Relaxed structures from a DFT study of an adlayer of acac on Ru(10-11)

They can include metastable forms and reference structures, such as a clean host or a free molecule. Learned potentials proposed many of the starting structures, and made any amorphous part.

A slab (C20H28O8Ru96), relaxed in rev-vdW-DF2 with the first 48 atoms held:
152
Lattice="12.7002 0 0 -2.2867 12.4927 0 0 0 27.5" pbc="T T F"
Ru -0.196 1.928 6
Ru 6.154 1.928 6
Ru 1.54 4.01 6
Ru 7.89 4.01 6
Ru 3.275 6.092 6
Ru 9.625 6.092 6
Ru -1.339 8.174 6
Ru 5.011 8.174 6
Ru 0.396 10.256 6
Ru 6.746 10.256 6
Ru 2.132 12.338 6
Ru 8.482 12.338 6
Ru 2.401 1.528 6.343
Ru 8.751 1.528 6.343
Ru 4.136 3.61 6.343
Ru 10.486 3.61 6.343
Ru -0.478 5.692 6.343
Ru 5.872 5.692 6.343
Ru 1.257 7.774 6.343
Ru 7.607 7.774 6.343
Ru 2.993 9.856 6.343
Ru 9.343 9.856 6.343
Ru -1.622 11.938 6.343
Ru 4.728 11.938 6.343
Ru 4.419 1.61 8.058
Ru 10.769 1.61 8.058
Ru -0.196 3.692 8.058
Ru 6.154 3.692 8.058
Ru 1.54 5.774 8.058
Ru 7.89 5.774 8.058
Ru 3.275 7.856 8.058
Ru 9.625 7.856 8.058
Ru -1.339 9.939 8.058
Ru 5.011 9.939 8.058
Ru 0.396 12.021 8.058
Ru 6.746 12.021 8.058
Ru 0.665 1.21 8.401
Ru 7.015 1.21 8.401
Ru 2.401 3.292 8.401
Ru 8.751 3.292 8.401
Ru 4.136 5.374 8.401
Ru 10.486 5.374 8.401
Ru -0.478 7.456 8.401
Ru 5.872 7.456 8.401
Ru 1.257 9.539 8.401
Ru 7.607 9.539 8.401
Ru 2.993 11.621 8.401
Ru 9.343 11.621 8.401
Ru 10.751 3.399 10.136
Ru -0.211 5.468 10.116
Ru 6.15 5.47 10.142
Ru 1.539 7.528 10.138
Ru 7.888 7.534 10.14
Ru 3.277 9.624 10.142
Ru 9.624 9.63 10.143
Ru 4.997 11.705 10.138
Ru 2.687 1.317 10.165
Ru 9.018 1.322 10.169
Ru 4.402 3.387 10.167
Ru -1.337 11.698 10.154
Ru 5.907 9.237 10.449
Ru 5.288 0.917 10.486
Ru 11.609 0.924 10.488
Ru 0.642 2.981 10.47
Ru 7.004 2.958 10.501
Ru 2.37 5.059 10.474
Ru 8.727 5.054 10.489
Ru 4.132 7.153 10.454
Ru 10.478 7.156 10.464
Ru -0.459 9.239 10.47
Ru 1.267 11.283 10.476
Ru 7.618 11.308 10.494
Ru 0.941 0.945 12.116
Ru 4.397 5.159 12.123
Ru 10.765 5.159 12.138
Ru -0.161 7.155 12.097
Ru 6.186 7.184 12.099
Ru 3.295 11.377 12.12
Ru 9.665 11.378 12.123
Ru 7.309 0.928 12.199
Ru 8.979 3.035 12.228
Ru 2.703 3.054 12.166
Ru 1.573 9.231 12.153
Ru 7.91 9.248 12.158
Ru 7.022 4.788 12.442
Ru 5.867 10.954 12.386
Ru 9.936 0.522 12.453
Ru 3.596 0.591 12.527
Ru 5.269 2.636 12.466
Ru 11.609 2.68 12.467
Ru 0.667 4.738 12.454
Ru 4.209 8.935 12.528
Ru 10.564 8.935 12.506
Ru -0.465 10.961 12.457
Ru 2.38 6.818 12.564
Ru 8.749 6.825 12.576
O 1.473 3.397 13.928
O 6.588 3.437 13.911
O 3.65 5.925 14.034
O 10.154 6.036 14.021
O 1.977 8.309 14.049
C 0.601 2.345 14.112
C 7.843 2.764 14.109
O 8.335 8.364 14.061
O 0.601 11.89 14.104
C 1.146 1.004 14.219
H 11.167 3.138 14.28
C 2.584 0.713 14.393
C 7.506 1.309 14.371
C 3.18 8.922 14.404
C 9.512 9.011 14.415
O 9.738 0.489 14.525
C 11.031 6.912 14.514
C 4.521 6.72 14.62
C 4.384 8.13 14.633
H 0.478 0.28 14.71
C 10.736 8.289 14.658
H 8.607 10.959 14.747
C 8.518 0.468 14.929
H 6.529 1.198 14.865
C 12.04 2.656 14.872
H -0.142 5.426 14.899
H 2.211 10.785 14.907
H 8.772 4.49 15.085
H 5.727 5.036 15.219
H 5.164 8.644 15.202
H -1.191 8.859 15.182
H 11.62 1.764 15.35
C 8.531 3.44 15.297
C -0.539 6.35 15.336
C 2.957 10.095 15.322
C 9.272 10.243 15.253
H 0.282 7.073 15.426
H 4.392 1.011 15.541
H 3.27 2.404 15.525
C 5.524 6.069 15.525
H 6.462 6.642 15.549
H 3.895 10.631 15.485
H 10.222 10.745 15.486
C 3.334 1.307 15.56
H 9.457 2.912 15.558
H -0.456 3.446 15.611
H 6.15 10.999 15.802
C 5.964 12.047 16.092
H 7.853 3.394 16.171
H 8.795 9.944 16.206
H -0.93 6.127 16.348
H 2.583 9.728 16.298
H 2.888 0.958 16.511
H 5.103 6.059 16.547
H 4.948 12.153 16.488
H 6.69 12.287 16.885

A slab (C20H28O8Ru96), relaxed in rev-vdW-DF2 with the first 48 atoms held:
152
Lattice="12.7002 0 0 -2.2867 12.4927 0 0 0 27.5" pbc="T T F"
Ru -0.196 1.928 6
Ru 6.154 1.928 6
Ru 1.54 4.01 6
Ru 7.89 4.01 6
Ru 3.275 6.092 6
Ru 9.625 6.092 6
Ru -1.339 8.174 6
Ru 5.011 8.174 6
Ru 0.396 10.256 6
Ru 6.746 10.256 6
Ru 2.132 12.338 6
Ru 8.482 12.338 6
Ru 2.401 1.528 6.343
Ru 8.751 1.528 6.343
Ru 4.136 3.61 6.343
Ru 10.486 3.61 6.343
Ru -0.478 5.692 6.343
Ru 5.872 5.692 6.343
Ru 1.257 7.774 6.343
Ru 7.607 7.774 6.343
Ru 2.993 9.856 6.343
Ru 9.343 9.856 6.343
Ru -1.622 11.938 6.343
Ru 4.728 11.938 6.343
Ru 4.419 1.61 8.058
Ru 10.769 1.61 8.058
Ru -0.196 3.692 8.058
Ru 6.154 3.692 8.058
Ru 1.54 5.774 8.058
Ru 7.89 5.774 8.058
Ru 3.275 7.856 8.058
Ru 9.625 7.856 8.058
Ru -1.339 9.939 8.058
Ru 5.011 9.939 8.058
Ru 0.396 12.021 8.058
Ru 6.746 12.021 8.058
Ru 0.665 1.21 8.401
Ru 7.015 1.21 8.401
Ru 2.401 3.292 8.401
Ru 8.751 3.292 8.401
Ru 4.136 5.374 8.401
Ru 10.486 5.374 8.401
Ru -0.478 7.456 8.401
Ru 5.872 7.456 8.401
Ru 1.257 9.539 8.401
Ru 7.607 9.539 8.401
Ru 2.993 11.621 8.401
Ru 9.343 11.621 8.401
Ru 9.032 1.322 10.142
Ru -0.212 5.468 10.117
Ru 6.143 5.477 10.142
Ru 1.54 7.526 10.133
Ru 7.88 7.538 10.145
Ru 3.276 9.629 10.143
Ru 9.619 9.629 10.138
Ru 4.987 11.695 10.143
Ru 2.683 1.319 10.166
Ru 4.397 3.391 10.166
Ru 10.739 3.398 10.161
Ru -1.334 11.69 10.152
Ru 5.265 0.915 10.474
Ru 11.618 0.916 10.474
Ru 0.638 2.979 10.471
Ru 7.009 2.984 10.489
Ru 2.368 5.054 10.472
Ru 8.719 5.053 10.508
Ru 4.134 7.155 10.466
Ru 10.476 7.157 10.465
Ru -0.462 9.233 10.474
Ru 5.896 9.239 10.477
Ru 1.263 11.285 10.478
Ru 7.607 11.296 10.487
Ru 0.943 0.935 12.097
Ru 7.286 0.963 12.094
Ru 4.391 5.149 12.128
Ru 10.781 5.157 12.136
Ru -0.163 7.153 12.1
Ru 6.188 7.179 12.111
Ru 3.296 11.374 12.123
Ru 9.664 11.376 12.114
Ru 2.7 3.055 12.167
Ru 1.574 9.234 12.152
Ru 7.913 9.244 12.159
Ru 9.032 3.002 12.251
Ru 9.928 0.485 12.412
Ru 3.598 0.588 12.542
Ru 5.288 2.642 12.457
Ru 11.636 2.66 12.486
Ru 0.673 4.734 12.457
Ru 6.997 4.761 12.46
Ru 2.375 6.82 12.547
Ru 4.21 8.929 12.528
Ru 10.564 8.943 12.505
Ru -0.458 10.958 12.46
Ru 5.89 11.003 12.459
Ru 8.765 6.833 12.562
O 1.474 3.393 13.927
O 3.567 5.885 14.045
O 10.195 6.078 13.986
O 1.987 8.298 14.04
C 7.828 0.838 14.137
C 0.581 2.353 14.105
O 6.49 3.535 14.083
O 8.314 8.35 14.059
O 0.591 11.893 14.119
O 6.508 12.283 14.085
C 1.113 0.999 14.19
C 8.517 2.152 14.244
H 11.186 3.173 14.32
C 2.547 0.71 14.404
C 7.819 3.396 14.378
C 3.191 8.888 14.417
C 9.469 9.022 14.426
C 11.071 6.982 14.451
C 4.4 8.068 14.585
H 0.438 0.279 14.678
C 4.421 6.65 14.675
C 10.713 8.342 14.657
H 9.433 2.106 14.849
H 8.464 10.919 14.765
C 12.05 2.687 14.91
H -0.097 5.506 14.873
H 3.81 12.272 14.889
H 2.27 10.724 15.092
C 6.775 0.585 15.187
H 8.018 5.392 15.227
H 5.186 8.56 15.165
H -1.23 8.928 15.186
H 6.181 1.494 15.342
C -0.497 6.439 15.289
C 9.186 10.252 15.258
H 11.643 1.807 15.422
C 8.301 4.355 15.442
H 5.499 4.952 15.429
H 0.324 7.164 15.365
H 3.226 2.404 15.539
H 9.392 4.311 15.538
C 2.965 9.954 15.455
H 10.115 10.804 15.461
C 3.222 1.307 15.614
H -0.408 3.482 15.633
H 4.25 0.947 15.713
C 5.258 5.983 15.717
H 3.913 10.411 15.759
H 6.174 6.554 15.913
H 7.267 0.311 16.141
H 8.751 9.935 16.224
H -0.89 6.24 16.305
H 2.509 9.478 16.343
H 7.85 4.052 16.405
H 2.661 1.022 16.524
H 4.667 5.957 16.651

A slab (C20H28O8Ru96), relaxed in rev-vdW-DF2 with the first 48 atoms held:
152
Lattice="12.7002 0 0 -2.2867 12.4927 0 0 0 27.5" pbc="T T F"
Ru -0.196 1.928 6
Ru 6.154 1.928 6
Ru 1.54 4.01 6
Ru 7.89 4.01 6
Ru 3.275 6.092 6
Ru 9.625 6.092 6
Ru -1.339 8.174 6
Ru 5.011 8.174 6
Ru 0.396 10.256 6
Ru 6.746 10.256 6
Ru 2.132 12.338 6
Ru 8.482 12.338 6
Ru 2.401 1.528 6.343
Ru 8.751 1.528 6.343
Ru 4.136 3.61 6.343
Ru 10.486 3.61 6.343
Ru -0.478 5.692 6.343
Ru 5.872 5.692 6.343
Ru 1.257 7.774 6.343
Ru 7.607 7.774 6.343
Ru 2.993 9.856 6.343
Ru 9.343 9.856 6.343
Ru -1.622 11.938 6.343
Ru 4.728 11.938 6.343
Ru 4.419 1.61 8.058
Ru 10.769 1.61 8.058
Ru -0.196 3.692 8.058
Ru 6.154 3.692 8.058
Ru 1.54 5.774 8.058
Ru 7.89 5.774 8.058
Ru 3.275 7.856 8.058
Ru 9.625 7.856 8.058
Ru -1.339 9.939 8.058
Ru 5.011 9.939 8.058
Ru 0.396 12.021 8.058
Ru 6.746 12.021 8.058
Ru 0.665 1.21 8.401
Ru 7.015 1.21 8.401
Ru 2.401 3.292 8.401
Ru 8.751 3.292 8.401
Ru 4.136 5.374 8.401
Ru 10.486 5.374 8.401
Ru -0.478 7.456 8.401
Ru 5.872 7.456 8.401
Ru 1.257 9.539 8.401
Ru 7.607 9.539 8.401
Ru 2.993 11.621 8.401
Ru 9.343 11.621 8.401
Ru 10.751 3.399 10.136
Ru -0.211 5.468 10.116
Ru 6.15 5.47 10.142
Ru 1.539 7.529 10.138
Ru 7.888 7.534 10.14
Ru 3.277 9.624 10.142
Ru 9.624 9.63 10.143
Ru 4.997 11.705 10.138
Ru 2.687 1.317 10.165
Ru 9.018 1.322 10.169
Ru 4.401 3.387 10.167
Ru -1.337 11.698 10.155
Ru 5.907 9.237 10.449
Ru 5.288 0.917 10.486
Ru 11.609 0.924 10.488
Ru 0.642 2.981 10.47
Ru 7.004 2.958 10.501
Ru 2.37 5.059 10.474
Ru 8.727 5.054 10.489
Ru 4.132 7.153 10.454
Ru 10.478 7.156 10.464
Ru -0.459 9.239 10.47
Ru 1.267 11.283 10.476
Ru 7.618 11.308 10.494
Ru 0.941 0.945 12.117
Ru 4.397 5.159 12.123
Ru 10.765 5.159 12.138
Ru -0.161 7.155 12.096
Ru 6.186 7.183 12.099
Ru 3.295 11.377 12.12
Ru 9.665 11.378 12.123
Ru 7.309 0.928 12.199
Ru 8.979 3.035 12.228
Ru 2.702 3.054 12.166
Ru 1.573 9.231 12.153
Ru 7.91 9.248 12.158
Ru 7.022 4.788 12.442
Ru 5.867 10.954 12.386
Ru 9.936 0.522 12.453
Ru 3.596 0.591 12.527
Ru 5.268 2.636 12.466
Ru 11.609 2.68 12.467
Ru 0.667 4.738 12.454
Ru 4.209 8.935 12.527
Ru 10.564 8.935 12.506
Ru -0.465 10.961 12.457
Ru 2.38 6.818 12.564
Ru 8.749 6.825 12.576
O 1.473 3.397 13.929
O 6.587 3.437 13.911
O 3.65 5.925 14.034
O 10.152 6.036 14.022
O 1.978 8.31 14.049
C 0.6 2.345 14.112
C 7.843 2.764 14.109
O 8.334 8.365 14.061
O 0.602 11.891 14.105
C 1.145 1.004 14.219
H 11.167 3.139 14.28
C 2.584 0.714 14.393
C 7.505 1.309 14.371
C 3.181 8.923 14.403
C 9.512 9.012 14.415
O 9.736 0.487 14.525
C 11.028 6.911 14.517
C 4.521 6.72 14.62
C 4.385 8.13 14.632
H 0.478 0.281 14.71
C 10.736 8.289 14.659
H 8.606 10.959 14.748
C 8.517 0.469 14.931
H 6.529 1.198 14.864
C 12.04 2.656 14.872
H -0.146 5.425 14.901
H 2.215 10.787 14.905
H 8.773 4.49 15.084
H 5.724 5.034 15.224
H 5.166 8.643 15.202
H -1.192 8.858 15.182
H 11.619 1.763 15.349
C 8.531 3.44 15.296
C -0.542 6.349 15.339
C 2.96 10.097 15.32
C 9.271 10.243 15.253
H 0.279 7.072 15.43
H 4.392 1.013 15.541
H 3.27 2.406 15.522
C 5.523 6.068 15.527
H 3.9 10.633 15.481
H 10.221 10.745 15.486
C 3.334 1.309 15.559
H 9.456 2.911 15.558
H -0.456 3.446 15.612
H 6.462 6.64 15.551
H 6.152 11.003 15.813
C 5.963 12.052 16.098
H 7.853 3.395 16.17
H 8.794 9.943 16.206
H 2.588 9.732 16.297
H -0.934 6.125 16.35
H 2.887 0.962 16.511
H 5.1 6.061 16.549
H 4.947 12.158 16.493
H 6.689 12.297 16.891

A slab (C20H28O8Ru96), relaxed in rev-vdW-DF2 with the first 48 atoms held:
152
Lattice="12.7002 0 0 -2.2867 12.4927 0 0 0 27.5" pbc="T T F"
Ru -0.196 1.928 6
Ru 6.154 1.928 6
Ru 1.54 4.01 6
Ru 7.89 4.01 6
Ru 3.275 6.092 6
Ru 9.625 6.092 6
Ru -1.339 8.174 6
Ru 5.011 8.174 6
Ru 0.396 10.256 6
Ru 6.746 10.256 6
Ru 2.132 12.338 6
Ru 8.482 12.338 6
Ru 2.401 1.528 6.343
Ru 8.751 1.528 6.343
Ru 4.136 3.61 6.343
Ru 10.486 3.61 6.343
Ru -0.478 5.692 6.343
Ru 5.872 5.692 6.343
Ru 1.257 7.774 6.343
Ru 7.607 7.774 6.343
Ru 2.993 9.856 6.343
Ru 9.343 9.856 6.343
Ru -1.622 11.938 6.343
Ru 4.728 11.938 6.343
Ru 4.419 1.61 8.058
Ru 10.769 1.61 8.058
Ru -0.196 3.692 8.058
Ru 6.154 3.692 8.058
Ru 1.54 5.774 8.058
Ru 7.89 5.774 8.058
Ru 3.275 7.856 8.058
Ru 9.625 7.856 8.058
Ru -1.339 9.939 8.058
Ru 5.011 9.939 8.058
Ru 0.396 12.021 8.058
Ru 6.746 12.021 8.058
Ru 0.665 1.21 8.401
Ru 7.015 1.21 8.401
Ru 2.401 3.292 8.401
Ru 8.751 3.292 8.401
Ru 4.136 5.374 8.401
Ru 10.486 5.374 8.401
Ru -0.478 7.456 8.401
Ru 5.872 7.456 8.401
Ru 1.257 9.539 8.401
Ru 7.607 9.539 8.401
Ru 2.993 11.621 8.401
Ru 9.343 11.621 8.401
Ru 10.748 3.401 10.139
Ru -0.211 5.466 10.116
Ru 6.15 5.47 10.142
Ru 1.539 7.526 10.134
Ru 7.885 7.537 10.142
Ru 3.277 9.625 10.145
Ru 9.625 9.63 10.142
Ru 5.003 11.695 10.149
Ru 2.687 1.319 10.164
Ru 9.021 1.32 10.161
Ru 4.402 3.388 10.164
Ru -1.334 11.699 10.153
Ru 5.291 0.916 10.483
Ru 11.608 0.921 10.489
Ru 0.642 2.979 10.47
Ru 7.007 2.959 10.495
Ru 2.372 5.056 10.469
Ru 8.726 5.06 10.491
Ru 4.132 7.156 10.458
Ru 10.477 7.154 10.463
Ru -0.461 9.24 10.467
Ru 5.898 9.237 10.468
Ru 1.265 11.284 10.473
Ru 7.614 11.307 10.503
Ru 0.947 0.946 12.119
Ru 4.397 5.157 12.122
Ru 10.766 5.159 12.14
Ru -0.161 7.153 12.089
Ru 6.185 7.182 12.106
Ru 1.567 9.227 12.148
Ru 3.286 11.376 12.117
Ru 9.674 11.377 12.123
Ru 7.301 0.942 12.172
Ru 8.976 3.04 12.223
Ru 2.704 3.055 12.163
Ru 7.919 9.243 12.156
Ru 9.965 0.532 12.445
Ru 7.022 4.786 12.448
Ru 5.872 10.944 12.423
Ru 3.602 0.592 12.526
Ru 5.272 2.644 12.465
Ru 11.613 2.684 12.465
Ru 0.669 4.737 12.453
Ru 10.568 8.931 12.502
Ru -0.459 10.961 12.458
Ru 2.379 6.809 12.55
Ru 8.75 6.827 12.579
Ru 4.187 8.933 12.553
O 1.481 3.397 13.925
O 6.585 3.454 13.933
O 3.646 5.917 14.03
O 10.139 6.031 14.031
O 1.928 8.269 14.022
C 0.611 2.345 14.112
C 7.832 2.771 14.145
O 8.344 8.386 14.067
O 0.618 11.892 14.106
C 1.158 1.004 14.221
C 7.508 1.325 14.302
H 11.174 3.132 14.281
C 2.597 0.715 14.394
C 3.103 8.895 14.443
C 9.533 9.023 14.407
C 8.524 0.344 14.537
O 9.802 0.63 14.496
C 11.013 6.896 14.539
H 6.285 10.633 14.508
C 4.501 6.724 14.621
H 0.49 0.281 14.713
C 4.324 8.129 14.659
C 10.745 8.28 14.66
H 8.718 11.023 14.703
H 6.531 1.107 14.756
C 12.051 2.656 14.871
H -0.162 5.408 14.903
H 2.373 10.887 14.974
H 8.797 4.457 15.147
C 5.877 11.498 15.108
H 5.745 5.062 15.209
H -1.174 8.84 15.181
C 9.321 10.27 15.233
H 4.798 11.388 15.219
C 8.53 3.41 15.34
H 5.083 8.649 15.251
H 11.629 1.766 15.351
C -0.562 6.323 15.357
C 2.763 9.975 15.448
H 4.405 1.026 15.543
H 3.275 2.411 15.523
C 5.524 6.09 15.517
H 6.451 6.682 15.537
H 0.257 7.046 15.464
H 10.287 10.72 15.503
C 3.345 1.314 15.56
H 9.437 2.845 15.59
H -0.444 3.448 15.607
H 1.957 9.579 16.092
H 3.613 10.213 16.097
H 6.379 11.384 16.087
H 7.85 3.366 16.213
H 8.79 10 16.166
H -0.958 6.077 16.362
H 2.901 0.964 16.512
H 5.109 6.072 16.542

A slab (C25H35O10Ru96), relaxed in rev-vdW-DF2 with the first 48 atoms held:
166
Lattice="12.7002 0 0 -2.2867 12.4927 0 0 0 27.5" pbc="T T F"
Ru -0.196 1.928 6
Ru 6.154 1.928 6
Ru 1.54 4.01 6
Ru 7.89 4.01 6
Ru 3.275 6.092 6
Ru 9.625 6.092 6
Ru -1.339 8.174 6
Ru 5.011 8.174 6
Ru 0.396 10.256 6
Ru 6.746 10.256 6
Ru 2.132 12.338 6
Ru 8.482 12.338 6
Ru 2.401 1.528 6.343
Ru 8.751 1.528 6.343
Ru 4.136 3.61 6.343
Ru 10.486 3.61 6.343
Ru -0.478 5.692 6.343
Ru 5.872 5.692 6.343
Ru 1.257 7.774 6.343
Ru 7.607 7.774 6.343
Ru 2.993 9.856 6.343
Ru 9.343 9.856 6.343
Ru -1.622 11.938 6.343
Ru 4.728 11.938 6.343
Ru 4.419 1.61 8.058
Ru 10.769 1.61 8.058
Ru -0.196 3.692 8.058
Ru 6.154 3.692 8.058
Ru 1.54 5.774 8.058
Ru 7.89 5.774 8.058
Ru 3.275 7.856 8.058
Ru 9.625 7.856 8.058
Ru -1.339 9.939 8.058
Ru 5.011 9.939 8.058
Ru 0.396 12.021 8.058
Ru 6.746 12.021 8.058
Ru 0.665 1.21 8.401
Ru 7.015 1.21 8.401
Ru 2.401 3.292 8.401
Ru 8.751 3.292 8.401
Ru 4.136 5.374 8.401
Ru 10.486 5.374 8.401
Ru -0.478 7.456 8.401
Ru 5.872 7.456 8.401
Ru 1.257 9.539 8.401
Ru 7.607 9.539 8.401
Ru 2.993 11.621 8.401
Ru 9.343 11.621 8.401
Ru 10.755 3.397 10.136
Ru -0.214 5.457 10.145
Ru 6.149 5.468 10.13
Ru 1.528 7.533 10.14
Ru 7.888 7.531 10.125
Ru 3.269 9.63 10.142
Ru 9.622 9.625 10.136
Ru 5.004 11.702 10.13
Ru 2.65 1.307 10.174
Ru 9.03 1.318 10.16
Ru 4.4 3.393 10.162
Ru -1.344 11.713 10.161
Ru 5.894 9.236 10.449
Ru 5.275 0.915 10.493
Ru 11.621 0.927 10.503
Ru 7.004 2.95 10.483
Ru 0.659 2.975 10.529
Ru 8.73 5.048 10.482
Ru 2.374 5.059 10.491
Ru 10.48 7.149 10.464
Ru 4.124 7.156 10.456
Ru -0.472 9.248 10.473
Ru 1.256 11.31 10.508
Ru 7.617 11.3 10.481
Ru 10.774 5.128 12.145
Ru 4.407 5.178 12.123
Ru -0.165 7.17 12.096
Ru 6.178 7.178 12.086
Ru 1.561 9.246 12.144
Ru 7.902 9.241 12.144
Ru 9.634 11.346 12.116
Ru 3.303 11.375 12.126
Ru 0.961 0.945 12.213
Ru 7.328 0.928 12.187
Ru 8.989 3.035 12.217
Ru 2.739 3.051 12.183
Ru 9.936 0.519 12.447
Ru 5.341 2.651 12.438
Ru 7.028 4.774 12.434
Ru 5.873 10.955 12.382
Ru 3.617 0.564 12.457
Ru 11.626 2.643 12.456
Ru 0.684 4.704 12.479
Ru 2.405 6.846 12.55
Ru 8.729 6.813 12.541
Ru 4.203 8.948 12.538
Ru 10.538 8.9 12.51
Ru -0.455 10.966 12.458
H 12.595 0.22 13.707
H 1.972 2.45 13.873
O 6.628 3.444 13.952
O 9.983 5.976 14.034
O 3.786 6.065 14.004
O 1.904 8.314 14.038
O 8.28 8.31 14.026
C 7.868 2.741 14.114
C 7.513 1.287 14.352
C 3.054 9.005 14.405
C 9.462 8.957 14.384
O 9.742 0.459 14.523
O 3.896 0.96 14.509
O 11.815 2.538 14.524
C 2.755 3.011 14.505
O 1.246 4.791 14.469
C 4.628 6.955 14.53
O -0.468 11.189 14.516
C 0.529 0.66 14.58
C 10.677 8.189 14.641
C 10.786 6.777 14.689
C 4.289 8.318 14.695
H 6.527 1.161 14.819
H 1.887 10.78 14.776
H 8.542 10.876 14.83
C 8.513 0.42 14.893
H 6.03 5.386 15.036
C 3.67 2.087 15.084
C 2.189 4.186 15.082
H 8.739 4.455 15.128
C -0.182 1.727 15.211
H -1.257 8.727 15.207
C 2.732 10.236 15.217
C -0.914 12.185 15.187
C 8.635 3.373 15.273
C 5.771 6.405 15.347
H 6.661 7.047 15.272
H 5.023 8.896 15.263
C 9.172 10.113 15.31
H 3.595 10.908 15.266
H 9.64 2.94 15.354
H -0.873 5.075 15.471
H 6.056 10.902 15.629
C -1.022 6.135 15.701
H -0.05 6.645 15.742
H 10.097 10.579 15.658
C 5.926 11.935 15.997
H 5.197 3.1 16.197
H 8.082 3.185 16.216
H 8.629 9.719 16.191
H 2.454 9.935 16.247
C 4.442 2.311 16.359
C 2.568 4.79 16.41
H 2.188 5.818 16.442
H 5.457 6.388 16.41
H 4.917 12.056 16.409
H 4.964 1.381 16.619
H 3.654 4.803 16.558
C -0.478 12.193 16.631
C -0.228 1.979 16.698
H 11.195 6.232 16.691
H 0.322 11.455 16.755
H 6.67 12.081 16.796
H 2.176 0.685 16.947
H 11.788 2.816 16.885
H 0.762 2.235 17.101
H 12.114 1.091 17.24
H 3.804 2.617 17.198
H 2.117 4.226 17.245
H -1.315 11.923 17.297

A slab (C25H35O10Ru96), relaxed in rev-vdW-DF2 with the first 48 atoms held:
166
Lattice="12.7002 0 0 -2.2867 12.4927 0 0 0 27.5" pbc="T T F"
Ru -0.196 1.928 6
Ru 6.154 1.928 6
Ru 1.54 4.01 6
Ru 7.89 4.01 6
Ru 3.275 6.092 6
Ru 9.625 6.092 6
Ru -1.339 8.174 6
Ru 5.011 8.174 6
Ru 0.396 10.256 6
Ru 6.746 10.256 6
Ru 2.132 12.338 6
Ru 8.482 12.338 6
Ru 2.401 1.528 6.343
Ru 8.751 1.528 6.343
Ru 4.136 3.61 6.343
Ru 10.486 3.61 6.343
Ru -0.478 5.692 6.343
Ru 5.872 5.692 6.343
Ru 1.257 7.774 6.343
Ru 7.607 7.774 6.343
Ru 2.993 9.856 6.343
Ru 9.343 9.856 6.343
Ru -1.622 11.938 6.343
Ru 4.728 11.938 6.343
Ru 4.419 1.61 8.058
Ru 10.769 1.61 8.058
Ru -0.196 3.692 8.058
Ru 6.154 3.692 8.058
Ru 1.54 5.774 8.058
Ru 7.89 5.774 8.058
Ru 3.275 7.856 8.058
Ru 9.625 7.856 8.058
Ru -1.339 9.939 8.058
Ru 5.011 9.939 8.058
Ru 0.396 12.021 8.058
Ru 6.746 12.021 8.058
Ru 0.665 1.21 8.401
Ru 7.015 1.21 8.401
Ru 2.401 3.292 8.401
Ru 8.751 3.292 8.401
Ru 4.136 5.374 8.401
Ru 10.486 5.374 8.401
Ru -0.478 7.456 8.401
Ru 5.872 7.456 8.401
Ru 1.257 9.539 8.401
Ru 7.607 9.539 8.401
Ru 2.993 11.621 8.401
Ru 9.343 11.621 8.401
Ru 9.042 1.32 10.131
Ru -0.219 5.458 10.141
Ru 6.14 5.471 10.135
Ru 1.524 7.539 10.129
Ru 7.88 7.537 10.127
Ru 9.62 9.624 10.129
Ru 4.993 11.692 10.137
Ru 2.647 1.309 10.183
Ru 4.394 3.396 10.163
Ru 10.738 3.402 10.163
Ru 3.266 9.63 10.153
Ru -1.339 11.713 10.16
Ru 5.256 0.913 10.485
Ru 11.634 0.922 10.484
Ru 0.653 2.976 10.526
Ru 7.007 2.976 10.474
Ru 8.719 5.048 10.5
Ru 2.375 5.061 10.493
Ru 10.476 7.149 10.465
Ru 4.125 7.157 10.466
Ru 5.87 9.232 10.49
Ru -0.474 9.252 10.476
Ru 1.252 11.316 10.516
Ru 7.606 11.286 10.467
Ru 7.306 0.951 12.096
Ru 10.782 5.133 12.149
Ru 4.395 5.181 12.135
Ru -0.17 7.173 12.088
Ru 6.175 7.165 12.115
Ru 7.909 9.242 12.139
Ru 9.634 11.348 12.1
Ru 3.306 11.371 12.137
Ru 0.959 0.946 12.211
Ru 9.035 3.005 12.243
Ru 2.735 3.055 12.186
Ru 1.557 9.261 12.152
Ru 9.931 0.49 12.389
Ru 5.358 2.659 12.428
Ru 7.006 4.73 12.45
Ru 5.904 10.994 12.448
Ru 3.611 0.567 12.476
Ru 11.637 2.63 12.458
Ru 0.677 4.704 12.47
Ru 2.379 6.846 12.527
Ru 8.739 6.822 12.531
Ru 4.234 8.917 12.531
Ru 10.536 8.913 12.505
Ru -0.462 10.968 12.465
H 12.571 0.26 13.708
H 1.912 2.526 13.851
O 3.806 6.197 13.923
O 10.024 6.019 14.015
O 8.275 8.314 14.009
C 7.875 0.783 14.13
O 6.515 3.528 14.146
O 1.748 8.26 14.065
O 6.579 12.254 14.069
C 8.53 2.117 14.247
C 4.656 7.248 14.241
C 7.824 3.345 14.45
O 1.273 4.874 14.447
C 9.433 8.988 14.379
O 3.739 0.939 14.543
O 11.764 2.539 14.541
C 2.72 3.048 14.494
O -0.534 11.186 14.528
C 0.488 0.671 14.601
C 10.657 8.247 14.647
C 2.752 8.946 14.639
C 10.811 6.839 14.669
C 4.084 8.5 14.697
H 9.491 2.088 14.783
H 6.154 5.8 14.805
H 8.366 10.826 14.835
H 4.022 12.019 14.899
H 1.72 10.822 14.989
C 3.52 2.058 15.129
C 2.212 4.257 15.054
C 5.799 6.782 15.131
H 6.634 7.493 15.144
C 6.832 0.455 15.163
H 6.092 1.255 15.217
C -0.2 1.75 15.228
H -1.289 8.802 15.214
C -0.987 12.17 15.21
H 4.76 9.122 15.292
C 9.087 10.136 15.298
H -0.81 5.158 15.448
H 8.084 5.301 15.392
C 8.338 4.248 15.546
C 2.298 10.063 15.532
H 9.427 4.156 15.637
H 9.981 10.687 15.597
C -0.972 6.217 15.673
H -0.004 6.736 15.694
H 3.144 10.532 16.049
H 7.318 0.333 16.153
H 5.404 6.683 16.162
H 8.619 9.714 16.208
C 2.668 4.904 16.336
H 2.376 5.962 16.305
H 1.628 9.617 16.289
H 4.981 2.909 16.45
C 4.134 2.203 16.499
H 7.877 3.909 16.494
H 3.754 4.836 16.464
C -0.18 2.065 16.704
H 11.26 6.316 16.67
C -0.634 12.12 16.677
H 4.512 1.229 16.828
H 0.13 11.35 16.828
H 11.865 2.928 16.879
H 2.034 0.586 17.047
H 0.832 2.317 17.051
H 3.425 2.593 17.241
H 2.183 4.437 17.211
H 12.165 1.215 17.304
H -1.519 11.861 17.281
